Relaxed crystal structures

CaTa2F12 (R-3), relaxed in r2SCAN+rVV10:
{"group": "R-3", "cell": {"a": 5.06, "c": 28.722}, "sites": [["Ca", "3a", 0, 0, 0], ["Ta", "6c", 0, 0, 0.24], ["F", "18f", 0.3687, 0.0396, 0.0482], ["F", "18f", 0.983, 0.6529, 0.125]]}

CaTa2F12 (P21), relaxed in r2SCAN+rVV10:
{"group": "P2_1", "cell": {"a": 5.06, "b": 19.227, "c": 5.061, "beta": 120}, "sites": [["Ca", "2a", 0.1854, 0.25, -0.0002], ["Ta", "2a", 0.8538, 0.3896, 0.3343], ["Ta", "2a", 0.5175, 0.1106, 0.6654], ["F", "2a", 0.5537, 0.3224, 0.0414], ["F", "2a", 0.1467, 0.3223, 0.3291], ["F", "2a", 0.8567, 0.3223, 0.632], ["F", "2a", 0.8166, 0.1779, 0.9589], ["F", "2a", 0.2255, 0.1788, 0.6693], ["F", "2a", 0.5143, 0.1778, 0.3673], ["F", "2a", 0.1697, 0.437, 0.6526], ["F", "2a", 0.536, 0.438, 0.3334], ["F", "2a", 0.8535, 0.437, 0.017], ["F", "2a", 0.1966, 0.0639, 0.348], ["F", "2a", 0.8345, 0.0626, 0.6668], ["F", "2a", 0.5112, 0.0641, 0.9816]]}

NiAu2F12 (R-3), relaxed in r2SCAN+rVV10:
{"group": "R-3", "cell": {"a": 4.881, "c": 26.997}, "sites": [["Ni", "3a", 0, 0, 0], ["Au", "6c", 0, 0, 0.2493], ["F", "18f", 0.3357, 0.0093, 0.0414], ["F", "18f", 0.9883, 0.6424, 0.1238]]}

CaAu(BF4)F6 (P3), relaxed in r2SCAN+rVV10:
{"group": "P3", "cell": {"a": 5.071, "c": 8.835}, "sites": [["Ca", "1a", 0, 0, 0.4], ["Au", "1c", "2/3", "1/3", 0.6839], ["B", "1b", "1/3", "2/3", 0.1956], ["F", "3d", 0.3691, 0.0171, 0.5508], ["F", "3d", 0.9611, 0.6444, 0.8053], ["F", "3d", 0.5979, 0.9229, 0.2578], ["F", "1b", "1/3", "2/3", 0.0453]]}

CaAu(BF4)F6 (P3), relaxed in optB88-vdW:
{"group": "P3", "cell": {"a": 5.135, "c": 8.853}, "sites": [["Ca", "1a", 0, 0, 0.4], ["Au", "1c", "2/3", "1/3", 0.6843], ["B", "1b", "1/3", "2/3", 0.1939], ["F", "3d", 0.3697, 0.016, 0.5495], ["F", "3d", 0.96, 0.6463, 0.8074], ["F", "3d", 0.6001, 0.9195, 0.2565], ["F", "1b", "1/3", "2/3", 0.0429]]}

BeAuF7 (P3), relaxed in r2SCAN+rVV10:
{"group": "P3", "cell": {"a": 4.79, "c": 6.434}, "sites": [["Be", "1a", 0, 0, 0.35], ["Au", "1c", "2/3", "1/3", 0.6333], ["F", "1a", 0, 0, 0.1307], ["F", "3d", 0.3191, 0.0155, 0.4512], ["F", "3d", 0.9967, 0.6378, 0.8014]]}

Ca3Au4(BF4)2F24 (P3), relaxed in r2SCAN+rVV10:
{"group": "P3", "cell": {"a": 8.768, "c": 9.079}, "sites": [["Ca", "3d", 0.3324, -0.0028, 0.5], ["Au", "3d", 0.0006, 0.6658, 0.7781], ["Au", "1a", 0, 0, 0.2472], ["B", "1b", "1/3", "2/3", 0.2982], ["B", "1c", "2/3", "1/3", 0.2972], ["F", "3d", 0.1239, 0.2229, 0.6545], ["F", "3d", 0.4625, 0.8871, 0.6462], ["F", "3d", 0.7976, 0.5588, 0.6461], ["F", "3d", 0.8658, 0.1095, 0.8982], ["F", "3d", 0.2015, 0.769, 0.8981], ["F", "3d", 0.5403, 0.444, 0.8916], ["F", "3d", 0.507, 0.7501, 0.3595], ["F", "3d", 0.8402, 0.4099, 0.3578], ["F", "3d", 0.2044, 0.1318, 0.3741], ["F", "3d", 0.796, 0.8691, 0.1339], ["F", "1b", "1/3", "2/3", 0.152], ["F", "1c", "2/3", "1/3", 0.1508]]}

CaAuAlF10 (P3), relaxed in r2SCAN+rVV10:
{"group": "P3", "cell": {"a": 5.321, "c": 8.913}, "sites": [["Ca", "1a", 0, 0, 0.45], ["Au", "1c", "2/3", "1/3", 0.6998], ["Al", "1b", "1/3", "2/3", 0.2147], ["F", "3d", 0.3902, 0.0206, 0.571], ["F", "3d", 0.9382, 0.6429, 0.8175], ["F", "3d", 0.645, 0.9329, 0.293], ["F", "1b", "1/3", "2/3", 0.0319]]}

SrAu2F8 (P4/nnc), relaxed in r2SCAN+rVV10:
{"group": "P4/nnc", "origin": 1, "cell": {"a": 5.378, "c": 11.24}, "sites": [["Sr", "2a", 0, 0, 0], ["Au", "4e", 0, 0, 0.3642], ["F", "16k", 0.3186, 0.1908, 0.1312]]}

SrAu2F8 (P2/c), relaxed in r2SCAN+rVV10:
{"group": "P2/c", "cell": {"a": 5.417, "b": 5.438, "c": 11.327, "beta": 96.27}, "sites": [["Sr", "2e", 0, 0.2785, 0.25], ["Au", "4g", 0.5159, 0.7786, 0.3826], ["F", "4g", 0.3367, 0.4729, 0.3899], ["F", "4g", 0.8192, 0.5983, 0.3719], ["F", "4g", 0.6891, 0.0852, 0.3672], ["F", "4g", 0.2121, 0.963, 0.3855]]}

SrAu2F8 (I-4), relaxed in r2SCAN+rVV10:
{"group": "I-4", "cell": {"a": 9.463, "c": 7.161}, "sites": [["Sr", "2a", 0, 0, 0], ["Sr", "2c", 0, 0.5, 0.25], ["Au", "8g", 0.1648, 0.2241, 0.6208], ["F", "8g", 0.0179, 0.834, 0.7141], ["F", "8g", 0.0454, 0.7639, 0.2871], ["F", "8g", 0.0943, 0.4038, 0.5421], ["F", "8g", 0.1506, 0.228, 0.023]]}

CaAu(BF4)F6 (R-3), relaxed in r2SCAN+rVV10:
{"group": "R-3", "cell": {"a": 5.047, "c": 44.814}, "sites": [["Ca", "6c", 0, 0, 0.2747], ["Au", "6c", 0, 0, 0.1175], ["B", "6c", 0, 0, 0.3597], ["F", "6c", 0, 0, 0.3287], ["F", "18f", 0.3177, 0.3055, 0.0916], ["F", "18f", 0.6872, 0.7025, 0.1413], ["F", "18f", 0.1259, 0.3742, 0.0373]]}
